Relaxed structures from a DFT study of Zn on Al's site near the interface of amorphous Al2O3 on amorphous InGaZn4O7

They can include metastable forms and reference structures, such as a clean host or a free molecule. Learned potentials proposed many of the starting structures, and made any amorphous part.

A periodic cell (Al51Ga11In11O155Zn45, charge -1), relaxed in r2SCAN:
273
Lattice="11 0 0 0 11 0 0 0 25.5228" pbc="T T T"
Al 3.612 1.341 0.048
Zn 3.546 4.381 0.053
Zn 0.544 1.315 0.209
O 5.496 3.869 0.176
O 8.561 7.752 0.171
Al 10.672 4.566 0.348
Zn 2.236 6.966 0.382
Zn 5.079 8.63 0.382
Ga 6.638 0.495 0.519
Zn 10.511 7.899 0.465
O 7.004 9.727 0.572
In 7.56 5.813 0.675
O 3.198 8.837 0.786
Zn 8.612 2.285 1.442
O 2.978 5.595 1.439
O 5.996 7.197 1.428
O 3.946 1.852 1.707
O 10.418 1.542 1.834
O 6.865 1.352 2.127
O 7.754 3.967 2.062
O 10.844 4.459 2.137
O 0.865 7.596 2.097
In 7.744 8.448 2.116
In 5.692 3.183 2.277
Zn 4.449 6.513 2.384
O 8.656 6.579 2.548
Zn 1.34 5.692 2.584
Zn 2.362 8.899 2.632
Zn 10.743 10.877 2.802
O 9.544 9.355 2.929
O 1.68 10.676 3
Ga 3.048 0.942 3.069
Zn 0.326 2.759 3.166
O 4.847 4.865 3.311
Zn 10.484 7.691 3.55
In 8.936 4.806 3.635
O 3.795 7.912 3.613
O 6.952 9.601 3.629
O 2.153 2.427 3.799
Zn 6.293 0.633 3.877
O 4.394 10.981 3.851
O 5.505 2.52 4.372
O 1.952 5.467 4.439
Zn 5.285 8.933 4.438
Ga 8.64 10.027 4.577
O 10.192 3.348 4.701
In 3.412 3.831 4.679
O 10.279 0.165 4.774
Zn 5.734 5.725 4.813
O 0.905 8.369 4.863
O 9.953 6.28 5.004
Zn 2.595 7.317 5.065
O 7.56 5.002 5.269
Zn 0.962 10.303 5.313
O 7.685 0.453 5.351
O 6.335 7.366 5.532
In 0.376 4.812 5.731
O 8.914 8.616 5.725
Zn 4.292 0.454 5.751
Zn 9.441 1.584 5.909
Ga 8.106 6.856 5.888
O 4.65 4.652 6.085
O 2.438 0.213 6.205
In 6.455 3.223 6.183
O 5.179 9.76 6.19
O 1.859 3.576 6.613
In 10.709 7.927 6.612
O 3.27 7.784 6.801
Zn 6.705 10.813 6.944
O 5.411 1.456 7.029
Zn 1.552 1.649 7.034
O 8.21 2.47 7.153
Zn 5.363 8.177 7.246
O 0.586 6.158 7.392
O 0.679 9.559 7.399
Zn 2.729 9.582 7.51
O 10.721 1.505 7.561
O 8.752 6.905 7.691
Zn 4.696 5.12 7.96
O 6.26 4.051 8.199
Zn 2.381 6.774 8.154
Zn 9.715 2.883 8.542
Ga 1.976 3.85 8.482
O 5.591 6.769 8.511
O 6.834 9.613 8.453
Zn 4.26 1.214 8.579
Zn 0.03 10.889 8.652
Zn 7.021 2.383 8.811
O 2.577 2.146 8.865
Zn 7.293 5.651 8.857
Zn 10.213 5.731 8.889
O 3.866 10.332 8.903
O 3.111 5.155 9.064
In 8.442 8.508 9.218
O 0.359 4.013 9.306
O 8.773 4.497 9.346
O 2.211 7.942 9.619
O 9.52 10.221 9.724
O 5.713 1.416 9.927
O 8.576 2.088 10.097
O 10.31 7.252 10.101
Zn 5.732 10.237 10.059
O 1.179 0.035 10.243
O 7.515 7.083 10.425
Zn 5.534 7.289 10.376
In 2.855 9.653 10.691
Ga 0.991 7.366 10.847
Ga 8.546 0.423 10.865
In 2.16 1.746 10.987
Ga 8.426 3.73 11.126
Zn 3.461 5.132 11.175
O 4.76 8.853 11.191
O 6.601 3.932 11.343
Zn 0.361 4.415 11.288
Ga 5.417 2.496 11.386
O 3.715 3.215 11.438
Zn 10.8 10.116 11.448
O 7.162 10.404 11.382
O 1.649 5.817 11.665
O 3.518 0.35 11.796
O 9.6 5.013 11.841
Zn 8.94 6.97 11.783
O 4.93 6.153 11.905
O 1.163 8.835 11.946
O 0.695 2.712 12.101
O 9.746 0.504 12.24
O 9.396 8.697 12.593
Zn 6.443 5.326 12.771
O 8.471 2.747 12.923
Zn 4.748 7.875 12.95
Zn 7.752 9.609 13.049
O 5.671 1.654 13.116
Ga 10.205 2.084 13.187
Al 4.154 0.553 13.404
O 7.972 6.248 13.62
Zn 0.035 8.619 13.632
Zn 1.987 6.07 13.746
Zn 9.669 5.297 13.844
O 3.041 7.659 13.764
Ga 7.119 2.476 14.13
Zn 4.31 3.275 14.1
O 6.324 8.363 14.082
Zn 1.592 2.704 14.169
O 0.116 6.78 14.231
O 3.226 1.671 14.271
O 6.157 4.109 14.343
O 2.733 4.38 14.252
O 0.275 1.231 14.352
O 10.615 3.769 14.421
O 4.22 10.036 14.353
O 7.193 10.664 14.622
O 1.233 9.652 14.802
Al 2.844 8.933 14.906
Al 7.499 7.324 14.973
Al 5.761 9.793 15.251
Al 0.385 0.025 15.539
O 7.851 1.922 15.774
O 8.841 8.015 15.866
Al 8.121 0.201 15.983
O 4.205 5.728 16.03
Al 0.065 6.736 16.012
O 9.727 10.5 15.955
Al 10.996 4.072 16.144
Al 5.798 4.796 16.066
O 1.591 3.088 16.246
O 4.614 3.276 16.199
Al 2.867 4.425 16.155
O 1.302 5.518 16.23
O 6.714 6.397 16.238
O 9.805 5.574 16.419
O 3.068 8.325 16.544
O 5.341 0.208 16.557
O 6.154 8.885 16.713
O 7.306 4.183 16.986
O 0.267 8.194 17.04
Al 9.691 9.036 16.959
O 0.913 0.453 17.092
Al 4.856 1.809 17.136
O 9.971 3.101 17.209
Al 1.621 1.927 17.542
Al 8.042 2.636 17.469
Al 8.448 5.405 17.516
Al 3.533 6.46 17.516
O 7.729 10.903 17.71
Al 6.384 7.479 17.807
Al 1.865 8.633 17.805
O 3.301 1.505 17.966
O 3.095 4.71 17.975
Al 6.048 10.238 17.969
O 6.211 2.311 18.234
O 5.016 6.57 18.503
O 7.728 6.617 18.593
O 2.381 7.192 18.637
O 9.514 9.439 18.685
O 8.889 1.87 18.934
O 1.128 2.904 18.942
O 2.218 9.988 18.853
Al 10.238 3.125 19.043
O 9.112 4.576 19.078
O 6.015 8.827 19.116
Al 8.944 0.127 19.2
O 5.081 0.112 19.334
Al 3.324 0.303 19.255
Al 2.5 4.141 19.503
Al 5.751 3.083 19.724
O 3.952 3.09 20.13
O 6.443 4.678 20.087
O 1.121 5.277 20.071
Al 5.185 5.912 20.131
Al 9.997 8.49 20.068
Al 8.16 5.625 20.152
O 0.719 8.389 20.183
O 10.686 0.242 20.287
Al 2.006 6.946 20.347
Al 1.178 10.123 20.436
O 9.333 6.978 20.472
Al 5.05 8.63 20.585
O 7.778 10.853 20.552
O 3.557 5.567 20.665
Al 6.109 0.329 20.84
O 2.456 0.387 20.803
O 10.503 3.042 20.914
O 3.318 8.319 20.992
O 5.923 2.05 21.159
O 5.854 7.145 21.224
Al 0.542 4.362 21.429
O 9.499 9.176 21.646
Al 10.735 1.446 21.65
O 5.317 9.978 21.671
Al 4.286 2.606 21.857
O 8.35 5.545 22.034
O 2.155 3.764 22.052
O 1.819 6.63 22.155
Al 9.017 7.292 22.195
Al 8.417 10.501 22.225
O 0.957 10.039 22.386
O 9.236 1.145 22.533
Al 3.265 5.319 22.523
Al 2.345 0.303 22.592
O 3.961 1.133 22.784
O 4.702 4.066 22.829
Al 2.969 8.057 22.761
O 1.059 1.607 22.922
O 6.848 0.309 23.021
O 10.762 4.806 22.973
O 7.627 7.921 23.029
Al 5.966 7.207 23.108
O 4.199 6.809 23.185
Al 8.934 4.579 23.348
O 10.426 7.484 23.283
O 7.536 3.371 23.41
Al 10.615 9.297 23.39
Al 5.074 10.556 23.393
O 3.263 9.83 23.497
Al 7.898 1.655 23.567
Al 0.805 6.348 23.672
Al 1.631 3.247 23.774
O 8.97 9.948 23.896
Al 6.025 4.204 24.017
O 2.26 5.077 24.102
O 5.746 8.857 24.102
O 6.525 5.865 24.23
O 1.928 7.855 24.238
Al 7.703 8.891 24.557
O 3.01 2.727 24.762
Al 2.115 9.56 25.014
O 5.043 0.406 25.093
O 0.382 3.144 25.107
O 9.062 4.725 25.131
O 0.291 9.527 25.107
O 8.017 1.471 25.292
O 0.328 6.138 25.44
O 2.167 0.316 25.482

A periodic cell (Al51Ga11In11O155Zn45, charge -1), relaxed in r2SCAN:
273
Lattice="11 0 0 0 11 0 0 0 25.5228" pbc="T T T"
Al 3.607 1.35 0.047
Zn 3.553 4.399 0.044
Zn 0.54 1.33 0.193
O 5.506 3.895 0.172
O 8.548 7.751 0.162
Al 10.664 4.581 0.346
Zn 2.228 6.971 0.378
Zn 10.5 7.907 0.448
Zn 5.072 8.633 0.373
Ga 6.634 0.497 0.515
O 6.993 9.728 0.57
In 7.546 5.813 0.664
O 3.193 8.843 0.785
Zn 8.61 2.29 1.436
O 2.974 5.602 1.437
O 5.991 7.198 1.422
O 3.946 1.86 1.706
O 10.417 1.547 1.826
O 6.863 1.355 2.124
O 7.752 3.971 2.059
O 10.838 4.468 2.136
O 0.862 7.601 2.092
In 7.738 8.45 2.108
In 5.692 3.188 2.272
Zn 4.445 6.517 2.381
O 8.656 6.585 2.546
Zn 1.338 5.698 2.581
Zn 2.357 8.901 2.628
Zn 10.738 10.881 2.791
O 9.539 9.359 2.922
O 1.676 10.678 3.009
Ga 3.046 0.946 3.064
Zn 0.323 2.763 3.158
O 4.845 4.868 3.308
Zn 10.476 7.69 3.537
In 8.936 4.81 3.629
O 3.792 7.915 3.612
O 6.948 9.6 3.626
O 2.149 2.429 3.797
O 4.392 10.984 3.847
Zn 6.29 0.634 3.87
O 5.502 2.522 4.369
O 1.949 5.466 4.437
Zn 5.282 8.935 4.434
Ga 8.638 10.027 4.571
O 10.19 3.349 4.696
In 3.412 3.832 4.672
O 10.276 0.164 4.767
Zn 5.731 5.727 4.81
O 0.902 8.367 4.854
O 9.952 6.282 5.004
Zn 2.592 7.316 5.061
O 7.681 0.453 5.344
O 7.558 5.005 5.264
Zn 0.967 10.303 5.291
O 6.33 7.367 5.531
Zn 4.288 0.455 5.747
In 0.374 4.81 5.728
O 8.91 8.618 5.725
Zn 9.439 1.582 5.901
Ga 8.102 6.857 5.883
O 4.646 4.652 6.083
O 2.435 0.21 6.2
In 6.453 3.224 6.176
O 5.172 9.758 6.188
O 1.853 3.574 6.614
In 10.71 7.923 6.601
O 3.263 7.781 6.799
Zn 6.701 10.812 6.933
O 5.409 1.455 7.027
Zn 1.546 1.647 7.025
O 8.209 2.471 7.142
Zn 5.348 8.171 7.238
O 0.581 6.153 7.394
O 0.68 9.55 7.398
Zn 2.723 9.582 7.506
O 10.718 1.496 7.559
O 8.75 6.902 7.688
Zn 4.694 5.114 7.96
O 6.258 4.044 8.196
Zn 2.376 6.772 8.155
Zn 9.717 2.878 8.532
Ga 1.979 3.846 8.482
O 5.591 6.767 8.506
O 6.83 9.628 8.452
Zn 4.258 1.202 8.576
Zn 0.031 10.879 8.649
Zn 7.019 2.368 8.796
Zn 7.293 5.643 8.847
O 2.574 2.136 8.857
Zn 10.22 5.725 8.895
O 3.858 10.325 8.903
O 3.11 5.152 9.066
In 8.431 8.506 9.19
O 0.366 3.999 9.32
O 8.776 4.491 9.335
O 2.227 7.921 9.637
O 9.525 10.198 9.723
O 5.711 1.412 9.927
O 8.583 2.075 10.076
O 10.327 7.237 10.116
Zn 5.743 10.242 10.066
O 1.173 0.014 10.245
O 7.517 7.085 10.41
Zn 5.53 7.283 10.372
In 2.858 9.643 10.695
Ga 8.564 0.417 10.859
Ga 1.011 7.338 10.865
In 2.147 1.736 10.969
Ga 8.419 3.718 11.11
Zn 3.461 5.134 11.193
O 4.775 8.858 11.184
O 6.595 3.944 11.322
Zn 0.377 4.412 11.297
Ga 5.41 2.509 11.372
O 3.702 3.212 11.425
Zn 10.798 10.05 11.442
O 7.181 10.404 11.389
O 1.661 5.805 11.707
O 3.499 0.351 11.798
O 9.602 4.993 11.828
Zn 8.944 6.971 11.752
O 4.935 6.16 11.915
O 1.177 8.806 11.966
O 0.709 2.708 12.13
O 9.782 0.471 12.225
O 9.429 8.669 12.62
Zn 6.454 5.328 12.773
O 8.434 2.664 12.852
Zn 4.784 7.899 12.95
Zn 7.783 9.604 13.047
O 5.636 1.678 13.113
Ga 10.181 2.06 13.15
Al 4.139 0.572 13.4
O 7.989 6.268 13.599
Zn 0.068 8.555 13.669
Zn 9.715 5.381 13.801
Zn 2.093 6.115 13.848
O 3.083 7.72 13.777
Ga 7.122 2.456 14.115
Zn 1.592 2.716 14.137
Zn 4.333 3.257 14.111
O 6.356 8.368 14.087
O 3.193 1.659 14.297
O 6.204 4.102 14.334
O 2.738 4.356 14.254
O 0.158 6.713 14.312
O 4.264 10.063 14.331
O 0.219 1.305 14.417
O 10.447 3.744 14.387
O 7.224 10.67 14.612
O 1.243 9.681 14.784
Al 2.877 9.002 14.915
Al 7.544 7.337 14.969
Al 5.791 9.8 15.249
Al 0.384 0.035 15.535
O 7.804 1.917 15.769
O 8.927 7.924 15.881
Al 8.142 0.208 15.982
O 4.346 5.697 16.012
O 9.735 10.473 15.965
Al 10.729 3.793 16.1
Al 2.935 4.466 16.135
Al 5.886 4.785 16.061
Al 0.288 6.695 16.103
O 4.628 3.249 16.159
O 1.883 6.028 16.234
O 6.813 6.38 16.233
O 1.459 3.287 16.273
O 5.336 0.194 16.56
O 10.099 5.453 16.59
O 3.17 8.507 16.568
O 6.28 8.905 16.699
O 0.935 0.549 17.047
O 7.387 4.174 16.992
Al 9.732 8.998 16.96
Al 4.839 1.8 17.118
O 0.327 8.221 17.064
O 9.841 2.883 17.25
Al 3.446 6.47 17.397
Al 1.612 2.025 17.528
Al 7.956 2.561 17.531
Al 8.529 5.411 17.522
O 7.73 0.004 17.724
Al 6.389 7.467 17.784
Al 1.93 8.691 17.809
O 3.281 1.559 17.95
O 3.13 4.673 17.965
Al 6.06 10.248 17.967
O 6.169 2.337 18.226
O 4.989 6.582 18.434
O 7.749 6.614 18.579
O 2.428 7.247 18.643
O 9.492 9.452 18.675
O 1.082 2.936 18.947
O 2.191 10.057 18.86
O 8.78 1.908 19.098
Al 10.186 3.091 19.102
O 9.155 4.593 19.088
O 5.993 8.837 19.093
Al 8.929 0.147 19.235
O 5.066 0.137 19.324
Al 3.306 0.365 19.257
Al 2.508 4.175 19.502
Al 5.728 3.1 19.73
O 3.932 3.084 20.139
O 6.432 4.696 20.062
O 1.127 5.307 20.066
Al 8.162 5.635 20.143
Al 5.17 5.938 20.063
Al 9.995 8.512 20.065
O 0.717 8.417 20.188
O 10.67 0.266 20.282
Al 2.01 6.979 20.336
Al 1.171 10.153 20.437
O 9.328 6.999 20.466
O 3.56 5.573 20.648
Al 5.033 8.647 20.569
O 7.75 10.817 20.563
Al 6.092 0.339 20.836
O 2.443 0.428 20.813
O 10.503 3.051 20.953
O 3.306 8.343 20.995
O 5.912 2.06 21.159
O 5.838 7.155 21.191
Al 0.547 4.385 21.422
Al 10.729 1.45 21.674
O 9.507 9.193 21.65
O 5.297 9.991 21.665
Al 4.273 2.614 21.864
O 8.351 5.555 22.023
O 2.154 3.778 22.052
O 1.821 6.643 22.148
Al 9.017 7.303 22.188
Al 8.396 10.493 22.233
O 0.942 10.073 22.386
O 9.224 1.138 22.536
Al 3.267 5.333 22.509
Al 2.338 0.321 22.601
O 3.956 1.145 22.798
O 4.698 4.074 22.828
Al 2.966 8.068 22.759
O 1.054 1.624 22.944
O 6.833 0.315 23.027
O 10.766 4.829 22.969
O 7.618 7.941 23.003
Al 5.961 7.216 23.078
O 4.198 6.821 23.173
Al 8.936 4.588 23.339
O 10.421 7.497 23.283
O 7.537 3.38 23.402
Al 10.604 9.312 23.384
Al 5.065 10.565 23.391
O 3.253 9.841 23.498
Al 7.888 1.662 23.563
Al 0.804 6.361 23.665
Al 1.63 3.269 23.776
O 8.957 9.949 23.903
Al 6.027 4.218 24.005
O 2.263 5.094 24.099
O 5.74 8.862 24.094
O 6.526 5.88 24.208
O 1.924 7.866 24.235
Al 7.687 8.89 24.55
O 3.006 2.742 24.768
Al 2.108 9.569 25.014
O 5.035 0.409 25.097
O 0.378 3.162 25.108
O 9.057 4.735 25.124
O 0.284 9.538 25.103
O 8.008 1.48 25.288
O 0.324 6.149 25.435
O 2.162 0.324 25.489

A periodic cell (Al51Ga11In11O155Zn45, net moment 1 μB), relaxed in HSE06:
273
Lattice="11 0 0 0 11 0 0 0 25.5228" pbc="T T T"
Al 3.619 1.346 0.007
Zn 3.539 4.378 0.025
Zn 0.559 1.345 0.191
O 5.497 3.882 0.162
O 8.56 7.749 0.158
Al 10.689 4.574 0.317
Zn 2.214 7.011 0.41
Zn 10.511 7.898 0.424
Zn 5.091 8.628 0.37
Ga 6.642 0.488 0.499
O 7.004 9.72 0.557
In 7.574 5.816 0.674
O 3.205 8.856 0.767
Zn 8.617 2.278 1.42
O 2.988 5.604 1.4
O 6.01 7.192 1.41
O 3.946 1.856 1.668
O 10.434 1.542 1.818
O 6.865 1.35 2.1
O 7.766 3.966 2.053
O 10.87 4.46 2.1
O 0.883 7.591 2.086
In 7.753 8.446 2.097
In 5.713 3.182 2.254
Zn 4.457 6.508 2.363
O 8.646 6.572 2.534
Zn 1.362 5.678 2.564
Zn 2.377 8.915 2.619
Zn 10.751 10.88 2.803
O 9.545 9.352 2.921
Ga 3.061 0.954 3.04
O 1.695 10.693 2.966
Zn 0.337 2.773 3.145
O 4.858 4.858 3.287
Zn 10.497 7.696 3.532
In 8.941 4.808 3.623
O 3.804 7.91 3.598
O 6.962 9.584 3.61
O 4.402 0.013 3.847
O 2.181 2.442 3.779
Zn 6.305 0.642 3.863
O 5.559 2.538 4.349
O 1.967 5.456 4.429
Zn 5.307 8.92 4.427
In 3.435 3.841 4.634
Ga 8.639 10.002 4.567
O 10.208 3.373 4.671
O 10.274 0.145 4.773
Zn 5.761 5.683 4.805
O 0.913 8.367 4.856
O 9.971 6.277 4.988
Zn 2.604 7.319 5.048
O 7.685 0.417 5.348
O 7.585 4.998 5.267
Zn 0.944 10.289 5.339
O 6.334 7.34 5.524
Zn 4.262 0.416 5.748
In 0.391 4.808 5.707
O 8.919 8.592 5.718
Zn 9.423 1.534 5.931
Ga 8.106 6.842 5.878
O 4.651 4.619 6.067
O 2.415 0.196 6.23
In 6.452 3.193 6.182
O 5.162 9.728 6.185
O 1.824 3.568 6.635
In 10.713 7.897 6.58
O 3.251 7.756 6.808
Zn 6.673 10.794 6.93
O 5.387 1.439 7.015
Zn 1.533 1.648 7.037
O 8.198 2.449 7.153
Zn 5.323 8.119 7.208
O 0.564 6.138 7.385
O 0.666 9.507 7.41
Zn 2.72 9.563 7.522
O 10.71 1.459 7.584
O 8.739 6.896 7.69
Zn 4.698 5.106 7.94
O 6.258 4.033 8.184
Zn 2.348 6.761 8.164
Ga 1.963 3.834 8.49
O 5.594 6.752 8.516
O 6.842 9.646 8.473
Zn 4.254 1.193 8.579
Zn 9.71 2.85 8.552
Zn 0.033 10.838 8.668
Zn 7.018 2.375 8.819
Zn 7.298 5.63 8.838
O 2.568 2.136 8.891
Zn 10.209 5.712 8.898
O 3.847 10.32 8.922
O 3.112 5.132 9.052
In 8.412 8.495 9.17
O 0.358 3.995 9.334
O 8.768 4.472 9.362
O 2.238 7.907 9.655
O 9.527 10.152 9.746
O 5.703 1.409 9.939
O 8.581 2.057 10.104
O 10.345 7.2 10.141
Zn 5.752 10.238 10.083
O 1.181 10.985 10.268
O 7.532 7.091 10.412
Zn 5.546 7.275 10.381
In 2.865 9.632 10.703
Ga 8.577 0.39 10.861
Ga 1.023 7.323 10.87
In 2.155 1.707 10.982
Ga 8.426 3.701 11.133
Zn 3.496 5.103 11.144
O 4.772 8.847 11.193
Zn 0.374 4.382 11.303
Ga 5.414 2.475 11.399
O 6.606 3.902 11.375
O 7.187 10.408 11.415
O 3.712 3.187 11.471
Zn 10.805 10.008 11.455
O 1.681 5.777 11.697
Zn 8.961 6.956 11.746
O 3.479 0.328 11.844
O 9.61 4.971 11.861
O 4.944 6.142 11.924
O 1.19 8.768 11.997
O 0.722 2.677 12.144
O 9.79 0.441 12.229
O 9.447 8.629 12.671
Zn 6.457 5.302 12.799
O 8.46 2.653 12.898
Zn 4.787 7.891 12.95
O 5.638 1.653 13.143
Zn 7.805 9.596 13.056
Ga 10.197 2.014 13.155
Al 4.131 0.561 13.435
O 7.993 6.233 13.636
Zn 2.091 6.094 13.718
Zn 0.09 8.523 13.709
Zn 9.728 5.355 13.834
O 3.113 7.679 13.841
Ga 7.127 2.43 14.13
Zn 4.322 3.256 14.112
O 6.367 8.364 14.094
Zn 1.583 2.703 14.157
O 3.207 1.669 14.329
O 2.725 4.369 14.284
O 0.219 1.281 14.443
O 10.506 3.735 14.414
O 6.172 4.063 14.376
O 0.233 6.678 14.385
O 4.259 10.053 14.377
O 7.241 10.659 14.634
O 1.259 9.664 14.843
Al 2.884 8.979 14.943
Al 7.541 7.322 14.982
Al 5.811 9.79 15.253
Al 0.393 0.028 15.575
O 7.815 1.901 15.789
O 8.916 7.891 15.916
Al 8.153 0.192 16.004
O 9.744 10.448 15.986
Al 10.753 3.771 16.125
Al 2.945 4.448 16.116
Al 5.885 4.782 16.086
O 4.317 5.675 16.066
O 4.572 3.276 16.247
O 6.758 6.384 16.227
Al 0.307 6.656 16.166
O 1.484 3.276 16.325
O 1.881 5.936 16.443
O 5.341 0.192 16.581
O 10.111 5.427 16.616
O 3.141 8.422 16.599
O 6.263 8.895 16.708
O 7.403 4.178 16.991
Al 9.727 8.974 16.974
O 0.927 0.564 17.083
Al 4.841 1.788 17.147
O 0.324 8.189 17.097
O 9.855 2.884 17.279
Al 3.464 6.62 17.337
Al 7.969 2.558 17.53
Al 1.62 2.022 17.589
Al 8.56 5.382 17.557
O 7.737 10.975 17.736
Al 6.393 7.447 17.783
Al 1.896 8.679 17.87
O 3.292 1.554 17.991
Al 6.069 10.234 17.978
O 3.028 4.656 18.053
O 6.187 2.342 18.221
O 4.985 6.536 18.421
O 7.755 6.598 18.573
O 2.464 7.248 18.672
O 9.508 9.447 18.682
O 2.212 10.062 18.86
O 1.093 2.93 19.015
O 8.774 1.896 19.095
Al 10.178 3.078 19.125
O 9.157 4.585 19.115
O 5.972 8.807 19.085
Al 8.938 0.136 19.236
O 5.099 0.132 19.342
Al 3.34 0.344 19.277
Al 5.793 3.086 19.74
Al 2.482 4.122 19.76
O 6.446 4.695 20.062
O 1.097 5.344 20.064
Al 5.178 5.93 20.066
Al 10.008 8.514 20.069
O 3.997 3.077 20.152
Al 8.164 5.644 20.154
O 0.735 8.435 20.156
O 10.681 0.28 20.276
Al 2.012 6.99 20.345
Al 1.176 10.171 20.443
O 9.336 7.004 20.465
O 3.567 5.545 20.643
Al 5.043 8.63 20.575
O 7.777 10.789 20.564
O 2.464 0.419 20.813
Al 6.131 0.313 20.865
O 10.466 3.065 20.966
O 3.324 8.324 20.996
O 5.982 2.047 21.157
O 5.849 7.138 21.186
Al 0.461 4.441 21.414
Al 10.738 1.459 21.667
O 9.536 9.189 21.653
O 5.317 9.966 21.664
Al 4.377 2.581 21.871
O 2.112 3.814 21.923
O 8.358 5.561 22.018
O 1.835 6.649 22.14
Al 9.035 7.305 22.19
Al 8.425 10.486 22.236
O 0.952 10.087 22.379
O 9.243 1.13 22.538
Al 3.272 5.329 22.497
Al 2.359 0.32 22.598
O 3.994 1.123 22.772
O 4.705 4.058 22.822
Al 2.993 8.054 22.759
O 1.086 1.643 22.894
O 6.85 0.307 22.997
O 10.742 4.851 22.973
O 7.633 7.937 22.997
Al 5.982 7.201 23.078
O 4.218 6.796 23.16
O 10.443 7.498 23.273
O 7.539 3.376 23.401
Al 8.915 4.604 23.352
Al 10.624 9.309 23.378
Al 5.081 10.538 23.387
Al 7.899 1.657 23.55
O 3.27 9.829 23.477
Al 1.637 3.262 23.72
Al 0.823 6.36 23.659
O 8.973 9.94 23.898
Al 6.031 4.213 24.014
O 2.257 5.053 24.037
O 5.753 8.845 24.084
O 6.555 5.866 24.204
O 1.953 7.851 24.225
Al 7.702 8.882 24.545
O 3.016 2.729 24.711
Al 2.124 9.567 24.991
O 5.049 0.398 25.075
O 0.393 3.16 25.063
O 9.067 4.735 25.128
O 0.307 9.519 25.085
O 8.009 1.47 25.269
O 2.169 0.33 25.421
O 0.348 6.144 25.417
